Relaxed crystal structures

LiBa2AuSb2 (P-6m2), relaxed in r2SCAN+rVV10:
{"group": "P-6m2", "cell": {"a": 4.818, "c": 9.243}, "sites": [["Ba", "2g", 0, 0, 0.2486], ["Au", "1c", "1/3", "2/3", 0], ["Sb", "1e", "2/3", "1/3", 0], ["Li", "1f", "2/3", "1/3", 0.5], ["Sb", "1d", "1/3", "2/3", 0.5]]}

LiBa2AuSb2 (Pmmn), relaxed in r2SCAN+rVV10:
{"group": "Pmmn", "origin": 2, "cell": {"a": 4.814, "b": 9.245, "c": 8.336}, "sites": [["Ba", "4e", 0.25, 0.507, 0.7597], ["Au", "2a", 0.25, 0.25, 0.0814], ["Li", "2b", 0.25, 0.75, 0.4224], ["Sb", "2a", 0.25, 0.25, 0.4199], ["Sb", "2b", 0.25, 0.75, 0.0903]]}

Ba3Cd2Sb2Te2 (R-3m), relaxed in r2SCAN+rVV10:
{"group": "R-3m", "cell": {"a": 4.851, "c": 48.874}, "sites": [["Ba", "3a", 0, 0, 0], ["Ba", "6c", 0, 0, 0.4179], ["Te", "6c", 0, 0, 0.291], ["Sb", "6c", 0, 0, 0.1278], ["Cd", "6c", 0, 0, 0.1886]]}

Ba4InSbTe4 (P3m1), relaxed in r2SCAN+rVV10:
{"group": "P3m1", "cell": {"a": 4.871, "c": 20.209}, "sites": [["Sb", "1a", 0, 0, 0], ["In", "1b", "1/3", "2/3", 0.0513], ["Te", "1b", "1/3", "2/3", 0.1857], ["Ba", "1c", "2/3", "1/3", 0.279], ["Te", "1a", 0, 0, 0.3839], ["Ba", "1b", "1/3", "2/3", 0.4835], ["Te", "1c", "2/3", "1/3", 0.5881], ["Ba", "1a", 0, 0, 0.6876], ["Te", "1b", "1/3", "2/3", 0.7922], ["Ba", "1c", "2/3", "1/3", 0.8916]]}

Ba3Mg2Sb2Te2 (R-3m), relaxed in r2SCAN+rVV10:
{"group": "R-3m", "cell": {"a": 4.842, "c": 49.137}, "sites": [["Ba", "3a", 0, 0, 0], ["Ba", "6c", 0, 0, 0.4177], ["Te", "6c", 0, 0, 0.2911], ["Sb", "6c", 0, 0, 0.1285], ["Mg", "6c", 0, 0, 0.1872]]}

Ba3Zn2Sb2Te2 (R-3m), relaxed in r2SCAN+rVV10:
{"group": "R-3m", "cell": {"a": 4.708, "c": 48.888}, "sites": [["Ba", "3a", 0, 0, 0], ["Ba", "6c", 0, 0, 0.4202], ["Te", "6c", 0, 0, 0.2898], ["Sb", "6c", 0, 0, 0.132], ["Zn", "6c", 0, 0, 0.1885]]}

Ba3Cd2Sb2Te2 (P-3m1), relaxed in r2SCAN+rVV10:
{"group": "P-3m1", "cell": {"a": 4.816, "c": 16.648}, "sites": [["Ba", "1a", 0, 0, 0], ["Ba", "2c", 0, 0, 0.2575], ["Te", "2d", "1/3", "2/3", 0.129], ["Sb", "2d", "1/3", "2/3", 0.6145], ["Cd", "2d", "1/3", "2/3", 0.436]]}
